Relaxed surfaces of Zn5S5CuBr (Pmc21)

Miller indices refer to the conventional cell with roughly a = 3.8 Å, b = 19.9 Å, c = 6.3 Å. A slab's termination, or an adsorbate's site, needn't be the most stable one. Unless it was free, the lattice is the bulk crystal's, which may come from another functional.

A (010) slab (2 Br, 2 Cu, 10 S and 10 Zn atoms), relaxed in r2SCAN+rVV10:
24
Lattice="3.8442 0 0 0 6.2597 0 0 0 31.789" pbc="T T F"
Br 0 3.829 7.03
Cu 0 6.137 7.791
S 1.922 0.744 8.221
Zn 1.922 2.984 8.415
Zn 1.922 0.051 10.419
S 1.922 3.949 10.487
S 0 0.805 11.537
Zn 0 3.134 11.562
Zn 0 0.023 13.723
S 0 3.942 13.741
S 1.922 0.81 14.793
Zn 1.922 3.147 14.808
Zn 1.922 0.017 16.981
S 1.922 3.94 16.996
S 0 0.812 18.048
Zn 0 3.153 18.066
Zn 0 0.004 20.227
S 0 3.934 20.252
S 1.922 0.819 21.302
Zn 1.922 3.181 21.37
Zn 1.922 6.114 23.374
S 1.922 3.874 23.568
Cu 0 3.007 23.998
Br 0 0.7 24.759

A (110) slab (6 Br, 6 Cu, 30 S and 30 Zn atoms), relaxed in r2SCAN+rVV10:
72
Lattice="6.2597 0 0 0 20.2376 0 0 0 24.6478" pbc="T T F"
S 0.716 13.056 6.704
S 0.787 2.743 6.996
S 3.923 5.043 7.403
Zn 2.722 13.558 7.432
S 3.958 15.379 7.544
Zn 2.904 3.064 7.622
Zn 6.045 4.531 7.883
Zn 6.065 14.691 7.964
Br 0.649 9.456 8.138
S 0.779 19.398 8.224
Zn 0.104 1.306 8.673
Br 3.911 11.659 8.732
Cu 0.429 12.151 8.676
S 3.979 1.397 8.796
Zn 2.875 19.648 8.879
Cu 2.845 9.466 8.958
Zn 3.2 5.755 9.474
S 0.834 5.721 9.555
Zn 3.16 15.949 9.627
S 0.818 15.903 9.656
Zn 6.149 7.812 9.776
S 3.905 7.885 9.955
Zn 0.057 18.11 9.966
S 3.968 18.084 10.112
S 0.84 2.125 10.792
S 0.763 12.337 10.831
Zn 3.185 2.149 10.901
Zn 3.002 12.528 10.967
Zn 0.038 4.272 11.238
S 3.963 4.313 11.208
S 3.981 14.549 11.342
Zn 0.081 14.475 11.365
Cu 3.289 8.281 12.021
Br 0.77 8.665 12.061
S 0.837 18.783 12.089
Zn 3.178 18.793 12.198
Zn 0.048 0.714 12.449
S 3.967 0.725 12.559
Br 3.9 10.842 12.587
Cu 0.16 11.226 12.627
S 0.851 4.958 13.306
Zn 3.211 5.033 13.283
S 0.833 15.195 13.439
Zn 3.168 15.235 13.409
Zn 6.132 6.979 13.68
Zn 0.055 17.358 13.747
S 3.893 7.171 13.817
S 3.97 17.382 13.856
S 0.838 1.424 14.536
Zn 3.186 1.398 14.682
S 0.775 11.622 14.693
Zn 3.019 11.696 14.871
Zn 0.03 3.558 15.021
S 3.948 3.604 14.992
S 3.964 13.787 15.093
Zn 0.071 13.753 15.174
Cu 5.975 10.042 15.69
Zn 6.005 20.097 15.769
Br 0.782 7.848 15.916
S 0.849 18.11 15.852
Cu 3.559 7.356 15.971
Zn 3.233 18.202 15.975
S 3.909 0.109 16.424
Br 3.779 10.051 16.51
Zn 2.936 4.816 16.684
Zn 2.915 14.976 16.765
Zn 6.034 16.444 17.026
S 0.828 4.128 17.104
Zn 5.852 5.949 17.216
S 0.793 14.464 17.245
S 3.917 16.764 17.652
S 3.845 6.451 17.944

A (011) slab (4 Br, 4 Cu, 20 S and 20 Zn atoms), relaxed in r2SCAN+rVV10 with the first 19 atoms held:
48
Lattice="3.8442 0 0 0 20.8318 0 0 0 25.8408" pbc="T T F"
Br 0 7.692 10.722
Zn 0 14.825 10.985
S 0 17.143 11.104
Zn 0 3.175 11.374
S 1.922 4.445 11.837
Zn 1.922 11.796 11.773
S 1.922 14.05 12.093
Zn 1.922 0.089 12.358
S 0 1.344 12.8
Br 0 10.75 13.04
Cu 0 8.049 13.201
Zn 0 17.815 13.347
S 1.922 19.073 13.773
Zn 1.922 5.233 14.058
S 1.922 7.523 14.065
Zn 1.922 14.678 14.364
S 0 15.966 14.75
Zn 0 2.079 15.023
S 0 4.398 15.112
Br 0 9.051 6.749
Cu 0 6.882 7.611
S 1.922 17.382 7.699
Zn 0 16.252 7.922
S 1.922 5.853 8.014
Zn 1.922 3.735 8.553
S 0 14.101 8.688
Cu 0 10.095 8.856
Zn 1.922 12.854 8.859
S 0 2.574 9.007
Zn 0 0.432 9.659
S 1.922 10.831 9.696
Zn 1.922 17.828 9.986
S 1.922 20.201 10.079
Zn 1.922 6.182 10.308
S 1.922 12.703 15.618
Cu 0 11.633 15.723
S 1.922 1.229 15.959
Zn 1.922 19.711 16.148
Zn 1.922 7.88 16.319
Br 0 9.514 16.846
Zn 0 16.83 17.14
Zn 1.922 14.149 17.203
S 0 19.071 17.163
Zn 0 5.128 17.526
Zn 1.922 2.429 17.939
S 1.922 6.332 17.899
S 1.922 15.984 18.246
S 0 3.167 18.794

A (100) slab (6 Br, 6 Cu, 30 S and 30 Zn atoms), relaxed in r2SCAN+rVV10 with the first 24 atoms held:
72
Lattice="6.2597 0 0 0 19.8691 0 0 0 23.7506" pbc="T T F"
S 3.919 1.106 10.914
Zn 6.254 1.081 10.914
S 0.807 5.392 10.914
Zn 3.162 5.476 10.914
Zn 6.084 7.447 10.914
S 3.856 7.659 10.914
S 0.727 12.21 10.914
Zn 2.954 12.422 10.914
Zn 0.032 14.393 10.914
S 3.936 14.477 10.914
S 0.789 18.763 10.914
Zn 3.124 18.788 10.914
S 0.793 2.145 12.836
Zn 3.134 2.179 12.836
Zn 6.242 4.32 12.836
S 3.916 4.364 12.836
Cu 3.191 8.42 12.836
Br 0.719 8.824 12.836
Br 3.849 11.045 12.836
Cu 0.061 11.449 12.836
S 0.787 15.505 12.836
Zn 3.113 15.549 12.836
Zn 0.004 17.691 12.836
S 3.923 17.724 12.836
S 3.824 7.802 6.718
S 0.694 12.067 6.718
S 3.887 1.181 7.012
S 0.774 5.369 7.027
S 3.903 14.5 7.027
S 0.757 18.688 7.012
Zn 5.856 7.221 7.347
Zn 2.726 12.648 7.347
Zn 6.014 0.747 7.553
Zn 2.89 5.925 7.557
Zn 6.02 13.944 7.557
Zn 2.884 19.122 7.553
Cu 3.478 8.204 8.833
Cu 0.348 11.665 8.833
Zn -0.001 4.365 8.944
Zn 3.129 15.504 8.944
S 0.796 2.173 9.02
Zn 3.154 2.19 8.95
S 3.913 4.401 8.984
Br 0.75 8.788 8.977
Br 3.879 11.081 8.977
S 0.783 15.468 8.984
Zn 0.024 17.679 8.95
S 3.925 17.697 9.02
S 3.929 1.097 14.737
S 0.801 5.428 14.743
S 3.931 14.441 14.743
S 0.799 18.772 14.737
Zn 0.021 1.098 14.796
Zn 3.173 5.451 14.807
Zn 6.092 7.504 14.849
S 3.851 7.645 14.783
S 0.721 12.224 14.783
Zn 2.962 12.365 14.849
Zn 0.043 14.418 14.807
Zn 3.151 18.771 14.796
Cu 2.898 9.069 16.079
Cu 6.028 10.801 16.079
Zn 2.885 2.508 16.208
Zn 6.002 3.999 16.208
Zn 2.872 15.87 16.208
Zn 6.015 17.361 16.208
S 0.756 2.08 16.748
S 3.886 17.79 16.748
S 3.881 4.432 16.759
S 0.752 15.437 16.759
Br 0.641 8.717 16.864
Br 3.77 11.152 16.864

A (133) slab (12 Br, 12 Cu, 60 S and 60 Zn atoms), relaxed in r2SCAN+rVV10 with the first 55 atoms held:
144
Lattice="13.122 0 0 -2.9861 20.6167 0 0 0 24.7347" pbc="T T F"
Cu 5.293 9.813 10.536
Cu 0.422 12.977 10.46
Zn 6.87 13.971 10.52
Zn 1.887 3.322 10.589
Zn 3.59 6.738 10.609
Zn 8.635 17.191 10.605
Zn -2.792 20.555 10.595
S 2.261 5.244 11.835
Zn 8.363 8.441 11.843
S 3.921 8.679 11.78
Br 5.607 12.188 11.793
S 0.573 1.86 11.852
S 7.338 15.72 11.9
S 9.021 19.098 11.872
Zn 6.749 5.146 12.027
Zn 5.065 1.777 12.056
S 7.136 2.86 12.133
S 8.831 6.231 12.127
Br 10.479 9.804 12.085
S -0.95 13.31 12.111
Zn -1.282 15.576 12.105
Zn 0.394 19.006 12.078
S 2.458 20.099 12.145
Cu 10.165 12.488 12.228
S 0.768 16.716 12.158
Cu 1.915 9.324 12.303
Zn 3.491 13.481 12.287
Zn 11.631 2.833 12.357
Zn 0.211 6.249 12.377
Zn 5.256 16.702 12.372
Zn 6.951 20.066 12.363
S 0.543 8.189 13.548
S 10.316 1.37 13.619
S 12.004 4.755 13.603
Zn 4.984 7.952 13.61
Br 2.229 11.699 13.561
S 5.643 18.608 13.639
S 3.96 15.231 13.667
Zn 1.687 1.287 13.823
Zn 3.37 4.657 13.794
Zn 10.138 18.516 13.845
S 3.757 2.37 13.9
S 5.453 5.742 13.894
Br 7.1 9.315 13.852
S 8.793 12.82 13.878
Zn 8.462 15.087 13.872
S 10.511 16.227 13.925
S -0.92 19.61 13.913
Cu 6.786 11.998 13.995
Zn 8.252 2.343 14.124
Zn 9.955 5.759 14.144
Cu 11.658 8.835 14.07
Zn 0.112 12.992 14.054
Zn 1.877 16.212 14.139
Zn 3.572 19.577 14.13
Zn 9.954 7.884 7.961
S 10.986 9.779 7.999
S 7.444 2.726 8.148
Br -0.623 13.074 8.113
S 9.009 5.966 8.176
Zn 2.012 18.208 8.15
S 2.843 20.17 8.241
S 0.95 16.36 8.251
S 6.132 14.308 8.399
S 12.343 0.432 8.546
S 0.866 3.828 8.545
S 2.561 7.208 8.544
Br 4.209 10.89 8.472
S 7.687 17.703 8.551
Zn 5.877 16.457 9.002
Zn 12.17 2.614 9.059
Zn 0.755 5.99 9.111
Cu 9.092 10.006 9.062
Cu 4.238 13.649 9.119
Zn 7.515 19.879 9.063
Zn 5.733 3.53 9.163
Zn 7.261 6.923 9.236
Zn 3.983 0.248 9.323
Zn 2.692 9.285 9.285
Zn -0.743 17.337 9.349
Zn 11.022 13.845 9.72
S 7.309 9.099 9.914
S 5.594 5.659 10.048
Zn 11.797 9.039 10.011
Br 8.96 12.514 9.952
S -0.709 19.512 10.048
Zn 8.345 2.326 10.145
S 3.95 2.356 10.066
S 10.677 16.069 10.109
Zn 10.109 5.592 10.249
Br 0.732 10.383 10.33
S 2.467 13.766 10.316
Zn 2.099 16.002 10.347
S 4.139 17.215 10.33
Zn 3.85 19.545 10.329
S 8.846 0.023 10.411
S 10.49 3.339 10.398
S -0.981 6.803 10.361
Br -1.193 11.189 15.201
S 6.943 0.875 15.316
S 8.557 4.306 15.323
S 10.217 7.736 15.294
S 2.253 18.131 15.347
Zn 1.543 7.37 15.421
S 0.639 14.728 15.388
S 0.341 1.985 15.616
Zn 0.089 4.382 15.624
Br 3.666 8.933 15.587
S 5.196 12.356 15.557
S 8.73 19.144 15.619
Zn 11.363 0.87 15.684
S 2.178 5.26 15.701
S 7.234 15.674 15.727
Zn 6.664 17.856 15.681
Zn 5.173 14.73 15.757
Zn 9.86 12.892 15.896
Zn 4.973 1.98 16.019
Zn -1.491 15.614 16.05
Zn 0.213 19.115 15.987
Zn 6.416 5.181 16.355
Cu 8.422 7.681 16.447
Zn 6.947 11.581 16.527
Cu 3.428 11.637 16.598
Cu 5.391 7.925 16.68
Zn 2.076 1.466 16.819
Zn 10.066 3.595 16.845
Zn 11.578 6.852 16.82
Cu 0.474 11.143 16.797
Zn 10.282 18.26 16.837
Zn 8.417 0.181 16.898
Zn 3.744 17.409 16.933
Zn 2.07 13.921 17.069
S 3.785 0.302 17.294
S 5.129 3.698 17.336
S -0.899 17.552 17.304
Br 0.329 8.332 17.395
Br 8.847 10.845 17.445
S 10.549 14.247 17.403
S 10.175 1.44 17.535
S 11.884 4.771 17.499
S 3.825 15.272 17.543
S 5.517 18.647 17.523
S 6.918 6.965 17.738
S 1.933 11.94 18.1

A (130) slab (8 Br, 8 Cu, 40 S and 40 Zn atoms), relaxed in r2SCAN+rVV10:
96
Lattice="6.2597 0 0 0 22.9735 0 0 0 25.6348" pbc="T T F"
S 0.646 17.41 6.888
S 0.799 9.421 7.14
Br 0.622 13.477 7.098
S 0.728 1.928 7.205
S 0.745 5.692 7.208
S 0.719 21.15 7.181
Zn 2.653 17.478 7.748
Zn 2.821 1.928 7.881
Zn 2.84 5.71 7.886
Zn 2.884 9.523 7.888
Cu 2.815 13.29 7.851
Zn 2.809 21.129 7.871
Zn 6.213 11.308 8.013
S 3.949 11.486 8.151
Zn 0.061 19.207 8.221
Zn 0.077 0.046 8.344
Zn 0.085 3.813 8.347
Zn 0.078 7.581 8.325
Br 3.949 15.41 8.337
S 3.927 19.214 8.441
S 3.948 0.034 8.475
S 3.959 3.81 8.48
S 3.969 7.592 8.479
Cu 0.462 16.013 8.527
Cu 3.393 11.046 10.218
Br 0.798 11.465 10.52
S 0.799 19.181 10.521
S 0.816 0.014 10.602
S 0.825 3.796 10.61
S 0.843 7.574 10.595
S 0.772 15.362 10.571
Zn 3.15 0.021 10.7
Zn 3.16 3.806 10.703
Zn 3.194 7.631 10.722
Zn 3.007 15.511 10.727
Zn 3.127 19.195 10.67
Zn 6.132 9.387 11.569
Zn 0.074 17.269 11.649
Zn 0.041 1.903 11.703
Zn 0.036 5.684 11.693
S 3.896 9.556 11.745
Br 3.899 13.373 11.677
S 3.977 17.306 11.737
Zn 0.042 21.065 11.654
S 3.958 21.079 11.733
S 3.96 1.91 11.778
S 3.963 5.696 11.773
Cu 0.151 13.623 11.78
S 0.829 1.895 13.902
S 0.848 5.668 13.898
Cu 3.281 9.351 13.855
S 0.766 13.418 13.89
S 0.834 17.277 13.861
Zn 3.166 17.289 13.942
S 0.831 21.064 13.857
Zn 3.171 21.07 13.932
Zn 3.172 1.908 13.981
Zn 3.204 5.705 13.986
Br 0.769 9.6 13.958
Zn 3.002 13.586 14.066
Zn 6.137 7.462 14.908
Zn 0.064 15.343 14.913
Zn 0.03 19.167 14.932
Zn 0.02 22.952 14.935
Zn 6.256 3.778 14.964
S 3.973 15.399 15.039
S 3.955 19.178 15.025
S 3.946 22.96 15.032
S 3.928 3.793 15.114
S 3.902 7.612 15.064
Br 3.928 11.508 15.115
Cu 0.263 11.928 15.417
Cu 3.591 6.96 17.108
S 0.797 3.759 17.194
S 0.839 15.382 17.156
S 0.829 19.164 17.155
S 0.819 22.939 17.16
Br 0.819 7.564 17.298
Zn 3.208 15.393 17.31
Zn 3.215 19.161 17.288
Zn 3.206 22.928 17.291
Zn 3.191 3.767 17.414
S 0.819 11.488 17.484
Zn 3.083 11.666 17.622
Zn 6.014 13.45 17.747
Zn 5.969 17.264 17.749
Zn 5.939 1.844 17.764
Cu 5.945 9.684 17.784
Zn 5.951 21.046 17.754
Zn 5.783 5.496 17.887
S 3.875 17.282 18.427
S 3.858 21.045 18.43
S 3.849 1.824 18.453
Br 3.752 9.496 18.537
S 3.928 13.552 18.495
S 3.776 5.564 18.746

A (001) slab (4 Br, 4 Cu, 20 S and 20 Zn atoms), relaxed in r2SCAN+rVV10 with the first 13 atoms held:
48
Lattice="3.8442 0 0 0 19.8691 0 0 0 27.4341" pbc="T T F"
Zn 1.922 12.422 13.122
Zn 0 2.179 13.302
Zn 1.922 5.476 13.33
Zn 0 15.549 13.281
Zn 1.922 18.788 13.292
Cu 0 8.42 13.359
S 1.922 7.659 14.024
Br 0 11.045 14.017
S 1.922 1.106 14.087
S 0 4.364 14.084
S 1.922 14.477 14.104
S 0 17.724 14.091
Zn 1.922 7.447 16.252
Cu 0 8.328 7.343
Zn 1.922 5.361 7.563
S 0 4.212 7.711
S 1.922 7.658 7.66
Zn 0 4.452 10.025
Zn 1.922 7.568 9.999
S 1.922 12.267 10.714
Br 0 8.918 10.793
S 0 15.604 10.795
S 1.922 18.763 10.787
Zn 1.922 1.111 10.902
S 0 2.269 10.912
S 1.922 5.473 10.882
Zn 1.922 14.46 11.251
Cu 0 11.582 11.468
Zn 0 17.751 11.571
Zn 1.922 1.122 16.513
Zn 0 4.527 16.511
S 0 2.229 17.124
Cu 0 11.165 17.098
S 0 15.494 17.096
Br 0 8.729 17.232
S 1.922 18.836 17.216
S 1.922 5.456 17.295
S 1.922 12.119 17.31
Zn 1.922 14.372 17.669
Zn 0 17.679 17.707
Zn 0 1.755 19.37
Zn 1.922 12.085 19.635
Zn 0 15.503 19.761
Zn 1.922 18.987 19.755
S 1.922 14.374 20.219
S 0 17.771 20.186
S 1.922 1.301 20.448
Br 0 11.002 20.675

A (120) slab (6 Br, 6 Cu, 30 S and 30 Zn atoms), relaxed in r2SCAN+rVV10 with the first 28 atoms held:
72
Lattice="6.2597 0 0 0 21.3048 0 0 0 25.077" pbc="T T F"
S 0.789 19.579 10.655
Zn 3.124 19.603 10.664
Zn 6.242 4.029 10.821
S 3.916 4.07 10.837
S 0.787 15.848 11.272
Zn 3.113 15.888 11.288
Zn 6.254 0.314 11.444
S 3.919 0.338 11.454
S 0.727 12.081 11.876
Zn 2.954 12.279 11.952
Zn 0.004 17.886 12.061
S 3.923 17.917 12.073
Cu 3.191 7.853 12.3
Br 0.719 8.23 12.446
Zn 0.032 14.117 12.663
S 3.936 14.195 12.694
S 0.807 4.335 13
Zn 3.162 4.413 13.031
Br 3.849 10.3 13.248
Cu 0.061 10.677 13.394
S 0.793 0.613 13.621
Zn 3.134 0.644 13.633
Zn 6.084 6.251 13.742
S 3.856 6.449 13.818
S 0.789 18.192 14.24
Zn 3.124 18.216 14.25
Zn 6.242 2.642 14.406
S 3.916 2.682 14.422
S 0.723 20.898 6.992
S 0.693 17.181 7.59
Zn 2.839 21.123 7.65
S 3.867 1.797 7.835
S 0.61 13.499 7.927
Zn 5.991 1.195 8.188
Zn 2.794 17.313 8.227
Zn 0.056 19.203 8.426
S 3.925 19.265 8.484
Br 0.571 9.65 8.742
Zn 2.634 13.698 8.714
Zn 0.056 15.474 9.002
S 3.911 15.522 9.112
S 0.737 5.665 9.359
Cu 2.761 9.583 9.517
Br 3.906 11.752 9.629
Cu 0.405 12.364 9.752
Zn 3.145 2.036 10.009
Zn 2.84 5.913 10.016
Zn 6.139 7.651 9.982
S 0.791 1.995 10.06
S 3.888 7.879 10.189
S 0.792 14.461 14.861
Zn 3.166 14.526 14.939
S 3.921 20.259 15.008
Zn 5.938 16.421 15.135
Zn 0.011 20.229 15.064
S 0.754 10.646 15.505
Zn 3.007 10.861 15.7
Zn 5.954 12.607 15.655
S 3.824 16.584 15.73
Cu 3.543 6.173 15.945
Br 0.777 6.768 16.064
Cu 5.889 8.936 16.172
S 3.863 12.837 16.347
S 0.783 2.99 16.586
Zn 3.188 3.081 16.697
Br 3.699 8.868 16.949
Zn 2.861 21.043 16.881
Zn 5.775 4.813 16.988
S 0.736 20.447 17.238
Zn 5.966 1.118 17.422
S 3.752 5.041 17.774
S 3.851 1.332 18.083

A (133) slab (12 Br, 12 Cu, 60 S and 60 Zn atoms), relaxed in r2SCAN+rVV10 with the first 55 atoms held:
144
Lattice="13.122 0 0 -2.9861 20.6167 0 0 0 24.764" pbc="T T F"
Cu 0.422 12.977 10.476
Zn 6.87 13.971 10.535
Zn 1.887 3.322 10.605
Zn 3.59 6.738 10.625
Cu 5.293 9.813 10.551
Zn 8.635 17.191 10.62
Zn -2.792 20.555 10.611
S 3.921 8.679 11.796
Br 5.607 12.188 11.809
S 0.573 1.86 11.867
S 2.261 5.244 11.851
Zn 8.363 8.441 11.858
S 7.338 15.72 11.915
S 9.021 19.098 11.887
Zn 6.749 5.146 12.042
Zn 5.065 1.777 12.071
S 7.136 2.86 12.148
S 8.831 6.231 12.142
Br 10.479 9.804 12.1
S -0.95 13.31 12.126
Zn -1.282 15.576 12.12
Zn 0.394 19.006 12.093
Cu 10.165 12.488 12.243
S 0.768 16.716 12.173
S 2.458 20.099 12.161
Cu 1.915 9.324 12.318
Zn 3.491 13.481 12.302
Zn 11.631 2.833 12.372
Zn 0.211 6.249 12.392
Zn 5.256 16.702 12.387
Zn 6.951 20.066 12.378
S 10.316 1.37 13.635
S 12.004 4.755 13.618
Zn 4.984 7.952 13.626
S 0.543 8.189 13.563
Br 2.229 11.699 13.576
S 3.96 15.231 13.683
S 5.643 18.608 13.654
Zn 1.687 1.287 13.838
Zn 3.37 4.657 13.809
S 3.757 2.37 13.915
S 5.453 5.742 13.909
Br 7.1 9.315 13.867
S 8.793 12.82 13.894
Zn 8.462 15.087 13.888
S 10.511 16.227 13.94
Zn 10.138 18.516 13.86
S -0.92 19.61 13.928
Cu 6.786 11.998 14.01
Zn 8.252 2.343 14.139
Cu 11.658 8.835 14.086
Zn 0.112 12.992 14.07
Zn 3.572 19.577 14.145
Zn 9.955 5.759 14.159
Zn 1.877 16.212 14.155
S 10.921 9.672 7.793
Zn 8.418 4.353 8.118
S 7.335 2.516 8.245
S 9.214 6.325 8.197
Br -0.608 13.125 8.156
Zn 2.047 18.145 8.18
S 0.952 16.327 8.257
S 2.835 20.13 8.262
S 6.127 14.298 8.402
S 12.344 0.437 8.547
Br 4.182 10.835 8.487
S 7.685 17.674 8.55
S 0.883 3.838 8.56
S 2.584 7.177 8.556
Cu 9.104 9.58 8.834
Zn 5.868 16.432 9.01
Zn 12.22 2.603 9.097
Zn 0.725 6.019 9.082
Zn 2.517 9.314 9.143
Cu 4.236 13.659 9.129
Zn 7.558 19.832 9.063
Zn 7.341 7.074 9.237
Zn 3.963 0.173 9.335
Zn 5.648 3.549 9.31
Zn -0.746 17.296 9.355
Zn 11.613 9 9.717
Zn 10.928 13.83 9.674
S 5.672 5.694 10.019
S 7.321 9.172 9.97
Br 8.922 12.539 10.025
S -0.726 19.485 10.046
S 3.933 2.304 10.07
S 10.667 16.067 10.126
Zn 10.204 5.732 10.29
S 2.472 13.736 10.331
S 4.124 17.191 10.333
Zn 8.464 2.21 10.354
S 10.478 3.402 10.352
S -0.917 6.85 10.414
Br 0.691 10.323 10.352
Zn 2.071 15.958 10.379
Zn 3.826 19.493 10.372
S 5.862 20.575 10.392
Br -1.183 11.164 15.234
S 6.924 0.903 15.318
S 8.599 4.29 15.337
S 10.228 7.724 15.33
S 2.225 18.151 15.334
S 0.627 14.741 15.398
Zn 1.498 7.586 15.509
Zn -0.089 4.014 15.648
S 1.989 5.311 15.62
Br 3.659 8.949 15.621
S 5.205 12.376 15.589
S 8.732 19.169 15.621
Zn 11.527 0.929 15.687
S 0.472 1.847 15.706
S 7.238 15.665 15.745
Zn 6.708 17.859 15.721
Zn 5.16 14.761 15.77
Zn 9.888 12.934 15.867
Zn 4.798 1.679 16.08
Zn -1.519 15.662 16.092
Zn 0.227 19.258 16.108
Zn 6.598 5.275 16.17
Cu 8.405 7.76 16.461
Zn 7.014 11.696 16.53
Cu 5.366 7.924 16.707
Cu 3.466 11.753 16.713
Zn 11.569 6.791 16.832
Cu 0.443 11.433 16.812
Zn 8.42 0.149 16.862
Zn 10.079 3.525 16.903
Zn 3.556 4.458 16.856
Zn 3.706 17.45 16.912
Zn 10.361 18.454 16.853
Zn 2.048 13.994 17.094
S 3.547 0.42 17.343
S 5.437 3.61 17.31
S -0.897 17.566 17.313
S 10.642 14.168 17.426
S 10.177 1.388 17.511
S 11.879 4.728 17.536
Br 0.322 8.239 17.525
Br 8.82 10.772 17.467
S 5.507 18.639 17.524
S 3.821 15.316 17.555
S 6.903 6.939 17.717
S 1.932 12.017 18.175

A (120) slab (6 Br, 6 Cu, 30 S and 30 Zn atoms), relaxed in r2SCAN+rVV10 with the first 28 atoms held:
72
Lattice="6.2597 0 0 0 21.3048 0 0 0 25.0928" pbc="T T F"
S 0.793 3.388 10.655
Zn 3.134 3.419 10.667
Zn 6.084 9.026 10.776
S 3.856 9.224 10.852
S 0.789 20.967 11.274
Zn 3.124 20.991 11.284
Zn 6.242 5.416 11.44
S 3.916 5.457 11.456
S 0.787 17.235 11.892
Zn 3.113 17.276 11.907
S 3.919 1.725 12.073
Zn 6.254 1.701 12.064
S 0.727 13.468 12.495
Zn 2.954 13.666 12.572
Zn 0.004 19.273 12.68
S 3.923 19.304 12.692
Cu 3.191 9.24 12.92
Br 0.719 9.617 13.066
Zn 0.032 15.504 13.283
S 3.936 15.582 13.313
S 0.807 5.722 13.62
Zn 3.162 5.801 13.65
Br 3.849 11.688 13.867
Cu 0.061 12.065 14.013
S 0.793 2 14.24
Zn 3.134 2.032 14.252
Zn 6.084 7.638 14.361
S 3.856 7.836 14.438
S 0.731 4.691 7.005
S 0.697 0.962 7.588
Zn 2.847 4.924 7.663
S 3.87 6.901 7.838
Zn 2.798 1.104 8.224
Zn 5.986 6.291 8.192
S 0.686 18.573 8.221
Zn 0.058 2.989 8.426
S 3.928 3.058 8.488
S 0.608 14.873 8.552
Zn 2.787 18.681 8.853
Zn 0.056 20.613 9.049
S 3.926 20.634 9.109
Zn 2.633 15.067 9.336
Br 0.573 10.973 9.416
Zn 0.054 16.854 9.619
S 3.908 16.893 9.733
Zn 3.173 7.201 10.021
S 0.805 7.104 10.06
Cu 2.788 10.942 10.123
Br 3.907 13.121 10.251
Cu 0.397 13.722 10.368
S 0.796 19.588 14.869
Zn 3.187 19.64 14.935
Zn 5.936 0.245 15.146
Zn 6.254 4.038 15.057
S 3.908 4.095 15.052
S 0.789 15.845 15.481
Zn 3.164 15.897 15.554
S 3.822 0.4 15.738
Zn 5.927 17.804 15.737
S 0.745 12.018 16.126
Zn 2.999 12.231 16.296
Zn 5.95 13.986 16.268
S 3.822 17.946 16.36
Cu 3.525 7.645 16.595
Br 0.74 8.121 16.691
Cu 5.897 10.296 16.792
Zn 2.882 5.008 16.919
S 3.856 14.202 16.961
S 0.781 4.248 17.215
Br 3.691 10.22 17.548
Zn 5.801 6.019 17.634
S 3.793 6.436 18.404
